Relaxed structures from a DFT study of these cases:
- bis(ethylcyclopentadienyl)ruthenium adsorbed on a full inhibitor layer of trichloro(propyl)silane (bound by Si(nPr)Cl3 → SiC3H7Cl* + 2 Cl*; 1.3 per nm²) on bare Ru(0001)
- the reaction Ru(EtCp)2 → C14H17Ru* + H* (by C-H scission; Ru(EtCp)2 = bis(ethylcyclopentadienyl)ruthenium) at a full inhibitor layer of trichloro(propyl)silane (bound by Si(nPr)Cl3 → SiC3H7Cl* + 2 Cl*; 1.3 per nm²) on bare Ru(0001)
- bis(ethylcyclopentadienyl)ruthenium adsorbed on a full inhibitor layer of trichloro(propyl)silane (bound by Si(nPr)Cl3 → SiC3H7Cl* + 2 Cl*; 1.3 per nm²), less one molecule per cell, on bare Ru(0001)
- the reaction Ru(EtCp)2 → C14H17Ru* + H* (by C-H scission; Ru(EtCp)2 = bis(ethylcyclopentadienyl)ruthenium) at a full inhibitor layer of trichloro(propyl)silane (bound by Si(nPr)Cl3 → SiC3H7Cl* + 2 Cl*; 1.3 per nm²), less one molecule per cell, on bare Ru(0001)

They can include metastable forms and reference structures, such as a clean host or a free molecule. Learned potentials proposed many of the starting structures, and made any amorphous part.

A slab (C20Cl6H32Ru101Si2), relaxed in r2SCAN+rVV10 with the first 50 atoms held:
161
Lattice="13.485 0 0 -6.7425 11.6784 0 0 0 27.5" pbc="T T F"
Ru 0 1.557 6
Ru 2.697 1.557 6
Ru 5.394 1.557 6
Ru 8.091 1.557 6
Ru 10.788 1.557 6
Ru -1.349 3.893 6
Ru 1.348 3.893 6
Ru 4.045 3.893 6
Ru 6.742 3.893 6
Ru 9.439 3.893 6
Ru -2.697 6.229 6
Ru 0 6.229 6
Ru 2.697 6.229 6
Ru 5.394 6.229 6
Ru 8.091 6.229 6
Ru -4.046 8.564 6
Ru -1.349 8.564 6
Ru 1.348 8.564 6
Ru 4.045 8.564 6
Ru 6.742 8.564 6
Ru -5.394 10.9 6
Ru -2.697 10.9 6
Ru 0 10.9 6
Ru 2.697 10.9 6
Ru 5.394 10.9 6
Ru 1.348 0.779 8.126
Ru 4.045 0.779 8.126
Ru 6.742 0.779 8.126
Ru 9.439 0.779 8.126
Ru 12.136 0.779 8.126
Ru 0 3.114 8.126
Ru 2.697 3.114 8.126
Ru 5.394 3.114 8.126
Ru 8.091 3.114 8.126
Ru 10.788 3.114 8.126
Ru -1.349 5.45 8.126
Ru 1.348 5.45 8.126
Ru 4.045 5.45 8.126
Ru 6.742 5.45 8.126
Ru 9.439 5.45 8.126
Ru -2.697 7.786 8.126
Ru 0 7.786 8.126
Ru 2.697 7.786 8.126
Ru 5.394 7.786 8.126
Ru 8.091 7.786 8.126
Ru -4.046 10.121 8.126
Ru -1.349 10.121 8.126
Ru 1.348 10.121 8.126
Ru 4.045 10.121 8.126
Ru 6.742 10.121 8.126
Ru -1.345 3.895 10.24
Ru 1.353 3.903 10.243
Ru 4.037 3.887 10.239
Ru 6.76 3.896 10.231
Ru -2.698 6.221 10.248
Ru 0 6.241 10.236
Ru 2.694 6.221 10.247
Ru 5.394 6.227 10.224
Ru 8.092 6.231 10.228
Ru 1.346 8.561 10.243
Ru 4.033 8.569 10.228
Ru 6.738 8.568 10.232
Ru -5.387 10.913 10.237
Ru -0.013 10.913 10.231
Ru 5.394 10.903 10.218
Ru 8.094 1.544 10.279
Ru 10.789 1.536 10.264
Ru 0.013 1.552 10.25
Ru 2.717 1.562 10.271
Ru 5.399 1.559 10.25
Ru 9.454 3.886 10.258
Ru -4.031 8.559 10.274
Ru -1.347 8.565 10.296
Ru -2.695 10.914 10.279
Ru 2.693 10.899 10.254
Ru 1.379 0.771 12.302
Ru 6.788 0.785 12.325
Ru 12.167 0.771 12.281
Ru 0.006 3.1 12.28
Ru 2.697 3.14 12.333
Ru 8.081 3.124 12.297
Ru 10.81 3.085 12.322
Ru 5.416 3.151 12.276
Ru -1.348 5.436 12.312
Ru 1.34 5.441 12.31
Ru 6.736 5.444 12.304
Ru 9.4 5.407 12.312
Ru 4.091 5.459 12.281
Ru 0.033 7.778 12.303
Ru 2.671 7.794 12.289
Ru 5.373 7.782 12.272
Ru 8.082 7.792 12.272
Ru -4.104 10.128 12.317
Ru 1.322 10.102 12.324
Ru 4.081 10.086 12.29
Ru 6.735 10.099 12.278
Ru 9.422 0.771 12.372
Ru -2.686 7.715 12.403
Ru -1.308 10.148 12.399
Ru 4.087 0.812 12.464
H -2.7 9.346 13.187
Cl -1.199 2.179 14.241
Si -2.741 5.296 14.227
Cl 7.894 9.255 14.239
Si 2.733 10.092 14.2
Cl 5.349 6.43 14.261
C 4.376 0.16 14.417
H 1.377 0.404 14.359
Ru 5.418 1.966 14.443
Cl 1.888 4.311 14.375
H -0.345 10.8 14.538
H 2.595 7.293 14.6
C -1.417 10.74 14.724
Cl -2.8 7.363 14.95
Cl 9.638 0.457 14.989
H 8.257 2.567 15.005
H 0.271 8.232 14.956
H 2.179 1.764 15.137
C 1.968 0.702 15.28
H 6.606 4.637 15.253
C -3.504 11.613 15.302
C 7.293 2.546 15.487
H 0.413 6.543 15.455
C 6.418 3.646 15.625
C 2.265 7.67 15.593
H 10.406 3.38 15.725
C 0.755 7.555 15.674
C 2.769 9.097 15.804
C -1.929 10.041 15.822
C 10.653 4.431 15.899
H 3.854 4.757 16.012
H -0.688 4.251 16.131
H 3.814 9.108 16.135
C -3.2 10.555 16.148
C 6.701 1.426 16.153
H 7.134 0.446 16.254
H 2.737 6.984 16.304
H 0.175 1.122 16.41
C 5.28 3.239 16.385
H 9.804 4.872 16.436
H -1.411 9.269 16.369
C 1.043 0.467 16.465
H -6.055 11.114 16.491
H 2.185 9.612 16.575
C 5.459 1.862 16.7
C -1.554 4.537 16.739
H 0.398 7.832 16.671
H 2.53 2.804 16.924
C 4.212 4.167 16.858
H -3.839 10.172 16.932
H -1.394 5.581 17.025
H 4.765 1.242 17.247
H 1.566 0.67 17.403
H 4.701 4.886 17.53
C 3.045 3.509 17.575
H 11.738 2.607 17.7
H 2.317 4.262 17.882
C -1.615 3.655 17.981
H 3.371 2.973 18.469
H -0.701 3.733 18.573
H 11.028 3.934 18.62

A slab (C20Cl6H32Ru101Si2), relaxed in r2SCAN+rVV10 with the first 50 atoms held:
161
Lattice="13.485 0 0 -6.7425 11.6784 0 0 0 27.5" pbc="T T F"
Ru 0 1.557 6
Ru 2.697 1.557 6
Ru 5.394 1.557 6
Ru 8.091 1.557 6
Ru 10.788 1.557 6
Ru -1.349 3.893 6
Ru 1.348 3.893 6
Ru 4.045 3.893 6
Ru 6.742 3.893 6
Ru 9.439 3.893 6
Ru -2.697 6.229 6
Ru 0 6.229 6
Ru 2.697 6.229 6
Ru 5.394 6.229 6
Ru 8.091 6.229 6
Ru -4.046 8.564 6
Ru -1.349 8.564 6
Ru 1.348 8.564 6
Ru 4.045 8.564 6
Ru 6.742 8.564 6
Ru -5.394 10.9 6
Ru -2.697 10.9 6
Ru 0 10.9 6
Ru 2.697 10.9 6
Ru 5.394 10.9 6
Ru 1.348 0.779 8.126
Ru 4.045 0.779 8.126
Ru 6.742 0.779 8.126
Ru 9.439 0.779 8.126
Ru 12.136 0.779 8.126
Ru 0 3.114 8.126
Ru 2.697 3.114 8.126
Ru 5.394 3.114 8.126
Ru 8.091 3.114 8.126
Ru 10.788 3.114 8.126
Ru -1.349 5.45 8.126
Ru 1.348 5.45 8.126
Ru 4.045 5.45 8.126
Ru 6.742 5.45 8.126
Ru 9.439 5.45 8.126
Ru -2.697 7.786 8.126
Ru 0 7.786 8.126
Ru 2.697 7.786 8.126
Ru 5.394 7.786 8.126
Ru 8.091 7.786 8.126
Ru -4.046 10.121 8.126
Ru -1.349 10.121 8.126
Ru 1.348 10.121 8.126
Ru 4.045 10.121 8.126
Ru 6.742 10.121 8.126
Ru 10.785 1.548 10.235
Ru 0.003 1.568 10.242
Ru 1.352 3.899 10.249
Ru 6.757 3.899 10.236
Ru 9.443 3.894 10.237
Ru 5.394 6.225 10.237
Ru 8.091 6.234 10.241
Ru -4.037 8.555 10.234
Ru -1.347 8.552 10.232
Ru 1.354 8.567 10.236
Ru 4.042 8.56 10.23
Ru 6.737 8.576 10.226
Ru -2.708 10.893 10.231
Ru 0 10.912 10.23
Ru 5.4 10.908 10.216
Ru 2.702 1.562 10.268
Ru 5.401 1.561 10.253
Ru 8.095 1.559 10.279
Ru -1.35 3.906 10.251
Ru 4.039 3.881 10.258
Ru -2.701 6.239 10.273
Ru 0.006 6.235 10.258
Ru 2.69 6.216 10.254
Ru -5.376 10.905 10.262
Ru 2.697 10.898 10.254
Ru 1.317 0.795 12.297
Ru 4.085 0.8 12.335
Ru 6.758 0.818 12.32
Ru 12.153 0.79 12.285
Ru -0.01 3.09 12.296
Ru 5.401 3.092 12.309
Ru 8.077 3.136 12.309
Ru 10.771 3.122 12.306
Ru 6.73 5.433 12.298
Ru -1.329 5.484 12.334
Ru 1.366 5.461 12.306
Ru 4.08 5.464 12.282
Ru -2.691 7.845 12.338
Ru 0.053 7.797 12.278
Ru 2.679 7.801 12.288
Ru 5.393 7.788 12.298
Ru 8.057 7.822 12.305
Ru -1.299 10.122 12.33
Ru 1.348 10.118 12.32
Ru 4.079 10.111 12.279
Ru 6.735 10.092 12.284
Ru 9.448 0.801 12.356
Ru 2.746 3.113 12.399
Ru 9.427 5.443 12.361
Ru -4.02 10.158 12.378
H 9.363 6.877 13.36
Cl -0.098 1.542 14.25
Si 10.349 4.369 14.239
Si 2.769 10.202 14.194
Cl 5.374 6.049 14.279
Cl 6.955 8.81 14.325
C -2.309 11.419 14.275
Cl 1.979 4.399 14.372
C -1.741 9.13 14.438
C -3.193 9.218 14.424
C -1.212 10.462 14.435
Ru 4.829 1.766 14.511
C -3.572 10.628 14.45
Cl -1.302 5.545 14.85
H 2.84 7.374 14.81
H -1.206 8.255 14.792
H -0.222 10.722 14.781
Cl 9.607 0.63 14.919
H -3.812 8.452 14.869
H 6.857 3.77 15.146
H -5.62 10.969 15.075
H 1.264 7.795 15.435
C -4.607 11.142 15.425
H 2.267 0.545 15.48
C 6.156 3.111 15.632
C 2.332 7.829 15.68
H 4.302 4.349 15.773
C 2.777 9.281 15.838
H 7.328 1.217 15.918
H 8.992 3.207 15.872
C 9.568 4.137 15.948
C 6.401 1.756 16.038
C 4.813 3.421 15.967
H 8.833 4.948 16.035
H 3.806 9.327 16.217
H -1.364 2.988 16.322
C 4.217 2.289 16.615
H 2.126 2.685 16.579
H 2.15 9.81 16.564
C 5.215 1.277 16.664
H 2.235 5.962 16.772
H -4.708 9.44 16.77
C -4.465 10.504 16.808
C 2.616 6.975 16.908
H 5.077 0.283 17.063
H 10.935 1.981 17.145
H 3.691 6.916 17.098
C 11.453 2.941 17.186
C 10.467 4.099 17.185
H -3.451 10.599 17.204
C 2.879 2.308 17.277
H -2.477 5.046 17.268
H -5.154 10.97 17.516
H 2.588 1.295 17.554
H 2.142 7.402 17.796
H -1.413 2.953 18.086
H 9.826 4.036 18.071
H 3.181 4.22 18.272
C 2.906 3.195 18.526
H 1.923 3.216 19
H 3.63 2.824 19.255

A slab (C6Cl6H14Ru100Si2), relaxed in r2SCAN+rVV10 with the first 50 atoms held:
128
Lattice="13.485 0 0 -6.7425 11.6784 0 0 0 27.5" pbc="T T F"
Ru 0 1.557 6
Ru 2.697 1.557 6
Ru 5.394 1.557 6
Ru 8.091 1.557 6
Ru 10.788 1.557 6
Ru -1.349 3.893 6
Ru 1.348 3.893 6
Ru 4.045 3.893 6
Ru 6.742 3.893 6
Ru 9.439 3.893 6
Ru -2.697 6.229 6
Ru 0 6.229 6
Ru 2.697 6.229 6
Ru 5.394 6.229 6
Ru 8.091 6.229 6
Ru -4.046 8.564 6
Ru -1.349 8.564 6
Ru 1.348 8.564 6
Ru 4.045 8.564 6
Ru 6.742 8.564 6
Ru -5.394 10.9 6
Ru -2.697 10.9 6
Ru 0 10.9 6
Ru 2.697 10.9 6
Ru 5.394 10.9 6
Ru 1.348 0.779 8.126
Ru 4.045 0.779 8.126
Ru 6.742 0.779 8.126
Ru 9.439 0.779 8.126
Ru 12.136 0.779 8.126
Ru 0 3.114 8.126
Ru 2.697 3.114 8.126
Ru 5.394 3.114 8.126
Ru 8.091 3.114 8.126
Ru 10.788 3.114 8.126
Ru -1.349 5.45 8.126
Ru 1.348 5.45 8.126
Ru 4.045 5.45 8.126
Ru 6.742 5.45 8.126
Ru 9.439 5.45 8.126
Ru -2.697 7.786 8.126
Ru 0 7.786 8.126
Ru 2.697 7.786 8.126
Ru 5.394 7.786 8.126
Ru 8.091 7.786 8.126
Ru -4.046 10.121 8.126
Ru -1.349 10.121 8.126
Ru 1.348 10.121 8.126
Ru 4.045 10.121 8.126
Ru 6.742 10.121 8.126
Ru 10.788 1.546 10.246
Ru 0.003 1.56 10.238
Ru 1.339 3.894 10.244
Ru 9.444 3.893 10.239
Ru -2.7 6.228 10.248
Ru 8.086 6.226 10.233
Ru 1.349 8.562 10.249
Ru 6.729 8.568 10.244
Ru -0.007 10.903 10.222
Ru 5.394 10.9 10.231
Ru 2.711 1.542 10.257
Ru 5.391 1.558 10.263
Ru 8.095 1.552 10.27
Ru -1.353 3.899 10.254
Ru 4.056 3.891 10.25
Ru 6.749 3.894 10.265
Ru 0.002 6.236 10.259
Ru 2.697 6.22 10.261
Ru 5.398 6.226 10.25
Ru -4.032 8.566 10.255
Ru -1.343 8.569 10.251
Ru 4.038 8.568 10.252
Ru -5.384 10.904 10.25
Ru -2.689 10.907 10.254
Ru 2.695 10.893 10.258
Ru 1.349 0.795 12.302
Ru 4.077 0.772 12.302
Ru 6.722 0.79 12.297
Ru 12.161 0.787 12.305
Ru -0.013 3.078 12.297
Ru 2.726 3.121 12.292
Ru 5.428 3.068 12.299
Ru 8.071 3.118 12.309
Ru 10.769 3.125 12.32
Ru 1.367 5.449 12.3
Ru 4.049 5.442 12.308
Ru -1.336 5.475 12.339
Ru 6.745 5.452 12.327
Ru 9.436 5.465 12.316
Ru -2.668 7.793 12.291
Ru 0.007 7.824 12.298
Ru 2.682 7.808 12.303
Ru 5.379 7.767 12.32
Ru 8.127 7.802 12.281
Ru -4.032 10.12 12.316
Ru -1.333 10.116 12.303
Ru 1.284 10.102 12.338
Ru 4.086 10.106 12.319
Ru 6.746 10.092 12.297
Ru 9.441 0.801 12.359
Si 10.342 4.448 14.234
Cl -5.373 9.362 14.243
Si 2.689 10.303 14.2
Cl 0.042 1.528 14.254
Cl 2.599 4.58 14.256
Cl 5.835 6.477 14.354
Cl -1.233 5.494 14.839
H 2.912 7.49 14.779
Cl 9.453 0.728 14.886
H 1.29 7.823 15.367
C 2.348 7.904 15.639
H 8.81 3.429 15.804
C 2.715 9.373 15.83
C 9.484 4.289 15.909
H 8.84 5.174 15.968
H 3.73 9.467 16.236
H -1.628 2.853 16.305
H 2.038 9.86 16.539
H 2.315 6.026 16.73
C 2.646 7.056 16.868
H 3.717 7.043 17.08
H 10.594 2.01 17.195
C 11.211 2.91 17.186
C 10.351 4.164 17.162
H -2.5 5.05 17.25
H 2.135 7.463 17.744
H 9.693 4.176 18.037
H -1.633 2.889 18.069

A slab (C17Cl3H25Ru101Si), relaxed in r2SCAN+rVV10 with the first 50 atoms held:
147
Lattice="13.485 0 0 -6.7425 11.6784 0 0 0 25" pbc="T T F"
Ru 0 1.557 6
Ru 2.697 1.557 6
Ru 5.394 1.557 6
Ru 8.091 1.557 6
Ru 10.788 1.557 6
Ru -1.349 3.893 6
Ru 1.348 3.893 6
Ru 4.045 3.893 6
Ru 6.742 3.893 6
Ru 9.439 3.893 6
Ru -2.697 6.229 6
Ru 0 6.229 6
Ru 2.697 6.229 6
Ru 5.394 6.229 6
Ru 8.091 6.229 6
Ru -4.046 8.564 6
Ru -1.349 8.564 6
Ru 1.348 8.564 6
Ru 4.045 8.564 6
Ru 6.742 8.564 6
Ru -5.394 10.9 6
Ru -2.697 10.9 6
Ru 0 10.9 6
Ru 2.697 10.9 6
Ru 5.394 10.9 6
Ru 1.348 0.779 8.126
Ru 4.045 0.779 8.126
Ru 6.742 0.779 8.126
Ru 9.439 0.779 8.126
Ru 12.136 0.779 8.126
Ru 0 3.114 8.126
Ru 2.697 3.114 8.126
Ru 5.394 3.114 8.126
Ru 8.091 3.114 8.126
Ru 10.788 3.114 8.126
Ru -1.349 5.45 8.126
Ru 1.348 5.45 8.126
Ru 4.045 5.45 8.126
Ru 6.742 5.45 8.126
Ru 9.439 5.45 8.126
Ru -2.697 7.786 8.126
Ru 0 7.786 8.126
Ru 2.697 7.786 8.126
Ru 5.394 7.786 8.126
Ru 8.091 7.786 8.126
Ru -4.046 10.121 8.126
Ru -1.349 10.121 8.126
Ru 1.348 10.121 8.126
Ru 4.045 10.121 8.126
Ru 6.742 10.121 8.126
Ru 0.01 1.562 10.242
Ru -1.35 3.899 10.249
Ru 2.696 6.223 10.247
Ru 5.404 6.227 10.222
Ru -1.35 8.561 10.248
Ru 1.351 8.558 10.242
Ru 4.038 8.559 10.23
Ru 6.738 8.565 10.239
Ru -5.39 10.897 10.227
Ru -0.016 10.91 10.22
Ru 5.391 10.895 10.235
Ru 8.092 1.549 10.272
Ru 2.696 1.563 10.257
Ru 5.394 1.567 10.261
Ru 10.777 1.552 10.261
Ru 1.359 3.901 10.259
Ru 4.055 3.897 10.278
Ru 6.733 3.888 10.274
Ru 9.437 3.894 10.253
Ru -2.693 6.227 10.261
Ru 0 6.221 10.264
Ru 8.098 6.23 10.253
Ru -4.024 8.569 10.25
Ru -2.702 10.891 10.257
Ru 2.694 10.898 10.26
Ru 1.36 0.736 12.282
Ru 4.08 0.772 12.289
Ru 6.717 0.791 12.293
Ru 12.13 0.795 12.278
Ru -0.012 3.127 12.292
Ru 2.72 3.128 12.34
Ru 8.083 3.104 12.3
Ru 10.814 3.12 12.303
Ru 9.483 5.447 12.303
Ru -1.336 5.487 12.3
Ru 1.342 5.471 12.312
Ru 4.034 5.483 12.345
Ru -2.673 7.784 12.299
Ru -0.002 7.778 12.307
Ru 2.681 7.775 12.304
Ru 5.348 7.766 12.325
Ru 8.119 7.778 12.298
Ru -4.045 10.11 12.316
Ru -1.337 10.108 12.292
Ru 1.28 10.095 12.316
Ru 4.062 10.091 12.321
Ru 6.737 10.132 12.295
Ru 9.419 0.77 12.371
Ru 5.412 3.105 12.362
Ru 6.804 5.419 12.366
C 6.902 6.981 14.089
Cl -1.284 2.359 14.247
H 7.792 7.679 14.225
Si 2.648 10.176 14.205
Cl -5.446 10.893 14.271
H 4.01 0.6 14.42
H 1.779 2.229 14.359
H 9.245 5.484 14.449
C 5.56 7.461 14.435
H 8.242 3.085 14.509
Ru 4.018 4.362 14.523
C 7.077 5.608 14.544
H 5.444 8.466 14.834
Cl 9.388 0.603 14.919
C 2.449 2.832 14.969
H 2.172 7.368 14.986
H -0.003 8.661 14.985
H 6.269 1.543 15.087
C 8.402 5.168 15.111
C 4.922 6.358 15.192
H 1.236 4.689 15.346
C 5.856 5.278 15.316
C 4.222 0.966 15.449
C 8.505 3.689 15.398
H -0.68 11.521 15.525
C 3.629 2.32 15.627
C 2.109 4.094 15.573
C 5.708 0.855 15.73
H 9.515 3.401 15.689
H -0.154 7.101 15.793
C 1.848 7.951 15.864
C 0.333 8.078 15.851
C 2.559 9.307 15.889
H 8.592 5.732 16.038
H 4.229 6.637 15.973
H 3.659 0.262 16.076
H 7.809 3.373 16.18
H 6.003 4.736 16.241
H 3.594 9.204 16.238
C 3.996 3.265 16.604
C 3.087 4.357 16.57
H 2.063 9.986 16.591
H 2.154 7.365 16.739
H -0.026 8.588 16.749
H 5.943 1.09 16.771
H 3.121 5.225 17.209
H 4.854 3.183 17.254

A slab (C17Cl3H25Ru101Si), relaxed in r2SCAN+rVV10 with the first 50 atoms held:
147
Lattice="13.485 0 0 -6.7425 11.6784 0 0 0 25" pbc="T T F"
Ru 0 1.557 6
Ru 2.697 1.557 6
Ru 5.394 1.557 6
Ru 8.091 1.557 6
Ru 10.788 1.557 6
Ru -1.349 3.893 6
Ru 1.348 3.893 6
Ru 4.045 3.893 6
Ru 6.742 3.893 6
Ru 9.439 3.893 6
Ru -2.697 6.229 6
Ru 0 6.229 6
Ru 2.697 6.229 6
Ru 5.394 6.229 6
Ru 8.091 6.229 6
Ru -4.046 8.564 6
Ru -1.349 8.564 6
Ru 1.348 8.564 6
Ru 4.045 8.564 6
Ru 6.742 8.564 6
Ru -5.394 10.9 6
Ru -2.697 10.9 6
Ru 0 10.9 6
Ru 2.697 10.9 6
Ru 5.394 10.9 6
Ru 1.348 0.779 8.126
Ru 4.045 0.779 8.126
Ru 6.742 0.779 8.126
Ru 9.439 0.779 8.126
Ru 12.136 0.779 8.126
Ru 0 3.114 8.126
Ru 2.697 3.114 8.126
Ru 5.394 3.114 8.126
Ru 8.091 3.114 8.126
Ru 10.788 3.114 8.126
Ru -1.349 5.45 8.126
Ru 1.348 5.45 8.126
Ru 4.045 5.45 8.126
Ru 6.742 5.45 8.126
Ru 9.439 5.45 8.126
Ru -2.697 7.786 8.126
Ru 0 7.786 8.126
Ru 2.697 7.786 8.126
Ru 5.394 7.786 8.126
Ru 8.091 7.786 8.126
Ru -4.046 10.121 8.126
Ru -1.349 10.121 8.126
Ru 1.348 10.121 8.126
Ru 4.045 10.121 8.126
Ru 6.742 10.121 8.126
Ru 0.005 1.569 10.24
Ru 2.704 1.559 10.235
Ru -1.356 3.901 10.24
Ru 1.341 3.918 10.216
Ru 6.75 3.897 10.242
Ru 8.099 6.231 10.239
Ru 1.358 8.557 10.24
Ru 4.042 8.554 10.244
Ru 6.738 8.566 10.25
Ru -5.391 10.898 10.224
Ru -0.009 10.899 10.219
Ru 5.391 10.898 10.238
Ru 5.385 1.563 10.263
Ru 8.089 1.553 10.263
Ru 10.777 1.555 10.266
Ru 4.045 3.895 10.271
Ru 9.439 3.889 10.255
Ru -2.691 6.235 10.256
Ru -0.006 6.228 10.261
Ru 2.698 6.215 10.272
Ru 5.39 6.218 10.268
Ru -4.034 8.571 10.258
Ru -1.346 8.568 10.251
Ru -2.695 10.901 10.266
Ru 2.693 10.893 10.259
Ru 1.365 0.761 12.287
Ru 4.069 0.809 12.318
Ru 6.726 0.776 12.297
Ru 12.126 0.797 12.279
Ru -0.007 3.133 12.311
Ru 2.542 3.051 12.304
Ru 8.071 3.089 12.286
Ru 10.8 3.113 12.304
Ru 6.75 5.442 12.328
Ru 9.47 5.444 12.326
Ru -1.335 5.496 12.292
Ru 1.325 5.46 12.301
Ru 2.684 7.748 12.311
Ru -2.644 7.808 12.294
Ru 0.002 7.783 12.308
Ru 8.107 7.794 12.3
Ru -4.034 10.139 12.317
Ru -1.337 10.116 12.297
Ru 1.294 10.091 12.326
Ru 4.062 10.1 12.319
Ru 6.744 10.137 12.296
Ru 9.417 0.78 12.368
Ru 5.525 3.048 12.377
Ru 4.026 5.476 12.365
Ru 5.393 7.775 12.386
Cl -1.286 2.367 14.25
Ru 3.911 3.375 14.156
H 9.892 5.292 14.165
Si 2.67 10.248 14.208
Cl -5.392 11.02 14.281
C 6.544 5.787 14.485
C 7.883 6.297 14.501
C 5.628 6.933 14.491
C 7.828 7.742 14.455
C 6.412 8.118 14.474
H 6.059 9.084 14.805
Cl 9.379 0.681 14.921
H 6.276 4.823 14.888
C 9.082 5.522 14.948
H 4.619 6.88 14.874
H 2.498 7.443 14.858
H 8.597 8.354 14.91
H 6.359 0.903 14.985
H 8.187 3.545 14.962
H 0.196 8.44 15.116
H 3.963 0.071 15.173
H 1.821 1.875 15.599
C 8.772 4.197 15.623
H 9.676 6.174 15.599
C 2.675 2.5 15.815
H 0.309 6.81 15.777
C 2.181 7.918 15.808
H -0.522 11.029 15.809
C 5.969 0.41 15.884
H 9.692 3.666 15.868
H 1.797 4.551 15.882
C 0.666 7.835 15.901
C 2.702 9.356 15.879
C 4.466 0.605 15.988
C 4.025 2.035 15.98
C 2.661 3.91 15.974
C 4.832 3.179 16.247
C 4.001 4.334 16.214
H 3.745 9.386 16.217
H 5.898 3.163 16.416
H 4.323 5.349 16.385
H 8.201 4.358 16.541
H 2.636 7.315 16.603
H 2.124 9.941 16.603
H 6.499 0.826 16.745
H 4.095 0.146 16.915
H 0.314 8.21 16.866

A slab (C17Cl3H25Ru101Si), relaxed in r2SCAN+rVV10 with the first 50 atoms held:
147
Lattice="13.485 0 0 -6.7425 11.6784 0 0 0 25" pbc="T T F"
Ru 0 1.557 6
Ru 2.697 1.557 6
Ru 5.394 1.557 6
Ru 8.091 1.557 6
Ru 10.788 1.557 6
Ru -1.349 3.893 6
Ru 1.348 3.893 6
Ru 4.045 3.893 6
Ru 6.742 3.893 6
Ru 9.439 3.893 6
Ru -2.697 6.229 6
Ru 0 6.229 6
Ru 2.697 6.229 6
Ru 5.394 6.229 6
Ru 8.091 6.229 6
Ru -4.046 8.564 6
Ru -1.349 8.564 6
Ru 1.348 8.564 6
Ru 4.045 8.564 6
Ru 6.742 8.564 6
Ru -5.394 10.9 6
Ru -2.697 10.9 6
Ru 0 10.9 6
Ru 2.697 10.9 6
Ru 5.394 10.9 6
Ru 1.348 0.779 8.126
Ru 4.045 0.779 8.126
Ru 6.742 0.779 8.126
Ru 9.439 0.779 8.126
Ru 12.136 0.779 8.126
Ru 0 3.114 8.126
Ru 2.697 3.114 8.126
Ru 5.394 3.114 8.126
Ru 8.091 3.114 8.126
Ru 10.788 3.114 8.126
Ru -1.349 5.45 8.126
Ru 1.348 5.45 8.126
Ru 4.045 5.45 8.126
Ru 6.742 5.45 8.126
Ru 9.439 5.45 8.126
Ru -2.697 7.786 8.126
Ru 0 7.786 8.126
Ru 2.697 7.786 8.126
Ru 5.394 7.786 8.126
Ru 8.091 7.786 8.126
Ru -4.046 10.121 8.126
Ru -1.349 10.121 8.126
Ru 1.348 10.121 8.126
Ru 4.045 10.121 8.126
Ru 6.742 10.121 8.126
Ru 0.015 1.559 10.242
Ru 5.397 1.564 10.238
Ru -1.352 3.898 10.247
Ru 1.353 3.903 10.245
Ru 2.686 6.227 10.226
Ru 8.092 6.221 10.236
Ru -4.021 8.57 10.237
Ru -1.349 8.563 10.243
Ru 1.348 8.565 10.238
Ru 4.035 8.563 10.218
Ru 6.736 8.556 10.246
Ru -5.39 10.896 10.229
Ru -0.011 10.904 10.219
Ru 5.389 10.895 10.232
Ru 10.777 1.55 10.256
Ru 2.693 1.563 10.252
Ru 8.093 1.554 10.278
Ru 4.04 3.897 10.256
Ru 6.741 3.906 10.286
Ru 9.426 3.895 10.263
Ru -2.698 6.228 10.255
Ru -0.003 6.22 10.253
Ru 5.405 6.22 10.265
Ru -2.7 10.884 10.253
Ru 2.695 10.9 10.26
Ru 1.365 0.735 12.295
Ru 4.081 0.773 12.264
Ru 6.728 0.785 12.287
Ru 12.135 0.792 12.271
Ru -0.035 3.103 12.312
Ru 8.1 3.115 12.311
Ru 10.811 3.118 12.301
Ru 5.409 3.165 12.326
Ru 9.474 5.435 12.298
Ru -1.358 5.494 12.292
Ru 1.349 5.528 12.302
Ru 4.057 5.476 12.318
Ru -2.658 7.788 12.294
Ru 0.008 7.77 12.3
Ru 2.695 7.758 12.296
Ru 5.374 7.785 12.339
Ru 8.117 7.76 12.285
Ru -4.041 10.099 12.31
Ru -1.337 10.084 12.284
Ru 1.29 10.094 12.316
Ru 4.074 10.082 12.318
Ru 6.743 10.13 12.292
Ru 9.423 0.776 12.37
Ru 2.74 3.072 12.426
Ru 6.758 5.406 12.607
H 1.306 3.926 13.226
C 7.198 7.008 14.137
H 4.16 0.43 14.201
Cl -1.315 2.334 14.245
H 8.109 7.718 14.168
Si 2.668 10.159 14.201
Cl -5.409 10.889 14.271
C 3.217 3.106 14.432
C 5.861 7.565 14.425
H 6.623 1.156 14.537
H 9.489 5.426 14.465
Ru 4.971 4.487 14.607
H 8.367 3.164 14.738
H 5.823 8.594 14.79
Cl 9.442 0.582 14.923
C 7.397 5.786 14.891
H 2.332 7.358 14.937
H 2.176 5.042 14.959
H 0.086 8.506 14.99
C 4.555 0.916 15.127
C 4.164 2.349 15.236
C 2.912 4.294 15.217
H -0.509 11.223 15.206
C 6.027 0.613 15.295
C 8.734 5.226 15.26
C 5.241 6.558 15.323
C 8.725 3.75 15.597
H 9.723 3.391 15.848
C 6.258 5.642 15.777
H 0.04 6.922 15.763
C 0.465 7.925 15.84
C 1.984 7.893 15.837
H 3.976 0.372 15.887
H 4.404 6.852 15.94
C 2.615 9.286 15.883
H 9.109 5.802 16.12
H 3.654 9.241 16.23
H 6.408 0.959 16.26
C 4.486 3.107 16.392
H 8.051 3.534 16.429
C 3.697 4.283 16.402
H 2.079 9.93 16.588
H 2.335 7.299 16.691
H 6.362 5.234 16.777
H 0.085 8.392 16.753
H 5.185 2.81 17.161
H 3.707 5.043 17.169
